Relaxed structures: P63/mmc TaS2(0001) on P4/mmm TiAl(001)

5 cells of TaS2(0001) on 6 of TiAl(001), with [1-100] along [100]; the film is strained by +1.4% and −2.5% in the plane and +0.4% along its normal. The learned potential PET-MAD placed the film on the substrate, for up to three pairs of terminations. DFT then relaxed up to 6 Å on each side of the interface, with the rest of the substrate held and the rest of the film rigid, and the same atoms of each slab alone.

The interface (18 Al, 20 S, 10 Ta and 18 Ti atoms), relaxed in r2SCAN+rVV10:
66
Lattice="-5.6124 0 0 -2.8062 -8.4186 0 0 0 34.56" pbc="T T F"
Al -7.018 -7.015 6.759
Al -4.212 -7.015 6.759
Al -4.212 -4.209 6.759
Al -1.406 -4.209 6.759
Al -4.212 -1.402 6.759
Al -1.406 -1.402 6.759
Ti -5.614 -5.612 8.67
Ti -2.808 -5.612 8.67
Ti -5.614 -2.806 8.67
Ti -2.808 -2.806 8.67
Ti -2.808 0 8.67
Ti -0.002 0 8.67
Al -7.017 -7.016 10.709
Al -4.211 -7.016 10.709
Al -4.211 -4.209 10.709
Al -1.405 -4.209 10.709
Al -4.211 -1.403 10.709
Al -1.405 -1.403 10.709
Ti -5.621 -8.414 12.74
Ti -5.627 -5.613 12.735
Ti -2.813 -5.606 12.72
Ti -5.609 -2.818 12.728
Ti -2.802 -2.794 12.724
Ti -5.614 -0.008 12.718
Al -7.105 -7.015 14.749
Al -4.157 -7.013 14.717
Al -4.174 -4.209 14.739
Al -1.377 -1.401 14.748
Al -1.455 -4.197 14.763
Al -4.242 -1.414 14.762
Ti -5.634 -8.283 16.613
Ti -5.651 -5.696 16.607
Ti -5.581 -3.048 16.746
Ti -2.778 -2.539 16.794
Ti -2.87 -5.481 16.857
Ti -5.66 -0.2 16.863
S -3.964 -7.07 18.444
S -3.92 -3.748 18.532
S -1.101 -1.974 18.559
S -3.929 -0.382 18.642
S -6.754 -5.364 18.664
Ta -5.828 -7.081 20.205
Ta -3.032 -5.409 20.201
Ta -5.809 -3.678 20.208
Ta -2.998 -2.058 20.209
Ta -0.216 -0.315 20.202
S -3.942 -7.075 21.742
S -6.747 -5.385 21.752
S -3.927 -3.719 21.754
S -1.117 -2.011 21.756
S -3.936 -0.351 21.751
S -7.618 -7.039 24.751
S -4.812 -5.355 24.751
S -2.006 -3.672 24.751
S -4.812 -1.988 24.751
S -2.006 -0.304 24.751
Ta -5.734 -7.041 26.303
Ta -2.928 -5.358 26.303
Ta -5.734 -3.674 26.303
Ta -2.928 -1.99 26.303
Ta -0.121 -0.306 26.303
S -7.619 -7.039 27.869
S -4.813 -5.355 27.869
S -2.007 -3.672 27.869
S -4.813 -1.988 27.869
S -2.007 -0.304 27.869

The strained slab of P63/mmc TaS2(0001) alone (20 S and 10 Ta atoms), relaxed in r2SCAN+rVV10:
30
Lattice="-5.6124 0 0 -2.8062 -8.4186 0 0 0 22.4" pbc="T T F"
S -3.907 -7.054 6.596
S -6.713 -5.371 6.595
S -3.907 -3.687 6.596
S -1.1 -2.003 6.595
S -3.907 -0.32 6.596
Ta -5.784 -7.062 8.16
Ta -2.977 -5.377 8.16
Ta -5.786 -3.694 8.16
Ta -2.976 -2.01 8.16
Ta -0.173 -0.325 8.16
S -3.909 -7.056 9.715
S -6.715 -5.373 9.716
S -3.909 -3.689 9.715
S -1.102 -2.005 9.716
S -3.909 -0.322 9.715
S -7.666 -7.055 12.684
S -4.86 -5.372 12.684
S -2.053 -3.688 12.684
S -4.86 -2.004 12.684
S -2.054 -0.321 12.684
Ta -5.782 -7.058 14.236
Ta -2.975 -5.374 14.236
Ta -5.782 -3.69 14.236
Ta -2.975 -2.007 14.236
Ta -0.169 -0.323 14.236
S -7.667 -7.055 15.802
S -4.861 -5.372 15.802
S -2.054 -3.688 15.802
S -4.861 -2.004 15.802
S -2.054 -0.321 15.802
